Relaxed structures from a DFT study of the aqueous cleavage of the Si-Ge bond of SiH2(OH)-GeH3 (a cluster model of SiGe) by water; 3 further explicit waters

They can include metastable forms and fragments. Learned potentials proposed many of the starting structures.

The reactants' complex (1 Ge, 14 H, 5 O and 1 Si atoms, singlet), relaxed in B3LYP-D4 in a continuum of water:
21
pbc="F F F"
O -1.188 -1.239 0.753
Si 0.002 -2.299 0.285
Ge 1.821 -1.216 -0.835
O 0.882 2.359 0.893
O -0.515 0.71 2.576
O -0.244 2.014 -1.575
O -2.299 0.315 -1.071
H -1.632 -0.684 0.042
H 0.485 -2.94 1.533
H -0.56 -3.353 -0.603
H 2.45 -0.11 0.038
H 2.925 -2.246 -1.164
H 1.371 -0.574 -2.165
H 0.377 1.784 1.522
H 1.76 1.95 0.842
H -1.327 1.105 2.927
H -0.817 -0.011 1.974
H 0.182 2.144 -0.688
H 0.405 1.5 -2.082
H -1.567 0.945 -1.307
H -2.511 -0.151 -1.894

The products' complex (1 Ge, 14 H, 5 O and 1 Si atoms, singlet), relaxed in B3LYP-D4 in a continuum of water:
21
pbc="F F F"
O -0.82 0.823 -2.19
Si -0.08 2.173 -1.605
Ge -1.906 -1.215 1.656
O -0.39 2.474 -0.021
O 0.3 -1.581 -1.524
O 1.109 1.171 1.78
O 2.301 -0.67 0.173
H -0.437 -0.06 -1.965
H 1.386 2.052 -1.804
H -0.656 3.3 -2.365
H -3.164 -2.007 2.053
H -1.431 -0.38 2.859
H -2.23 -0.286 0.477
H -0.793 -2.197 1.249
H 0.146 1.99 0.669
H 0.586 -2.116 -2.282
H -0.31 -2.149 -1.025
H 0.537 0.707 2.411
H 1.545 0.454 1.251
H 2.685 -1.432 0.631
H 1.621 -1.048 -0.43

An intermediate (1 Ge, 14 H, 5 O and 1 Si atoms, singlet), relaxed in B3LYP-D4 in a continuum of water:
21
pbc="F F F"
O -0.509 0.186 0.863
Si -0.339 -1.194 -0.144
Ge -1.881 -2.598 1.382
O 0.735 -0.184 -1.182
O 0.546 2.47 0.518
O -0.067 2.274 -1.964
O 2.73 1.258 -0.067
H -1.078 0.063 1.635
H -1.294 -1.476 -1.255
H 0.718 -2.221 0.097
H -1.461 -2.966 2.853
H -2.007 -4.027 0.737
H -3.395 -2.225 1.589
H 1.061 -0.7 -1.936
H 0.148 1.31 -1.827
H 1.513 2.148 0.409
H 0.068 1.582 0.752
H -1.012 2.307 -2.179
H 0.243 2.609 -0.451
H 2.117 0.596 -0.492
H 3.163 0.786 0.662

An intermediate (1 Ge, 14 H, 5 O and 1 Si atoms, singlet), relaxed in B3LYP-D4 in a continuum of water:
21
pbc="F F F"
O 0.386 -0.51 -2.256
Si 1.605 0.486 -1.83
Ge -0.816 1.857 1.69
O 2.385 -0.201 -0.519
O -1.9 -0.549 -0.82
O 0.966 -0.749 1.648
O -0.827 -2.421 0.88
H -0.47 -0.5 -1.753
H 2.557 0.562 -2.957
H 1.095 1.819 -1.44
H -1.998 1.762 0.614
H -1.731 2.37 2.882
H -0.29 3.278 1.221
H 1.561 -0.581 0.855
H 3.293 0.075 -0.309
H -1.986 0.274 -0.295
H -2.734 -0.64 -1.308
H 0.29 -1.47 1.358
H 0.386 0.156 1.745
H -1.304 -1.854 0.226
H -0.47 -3.164 0.367
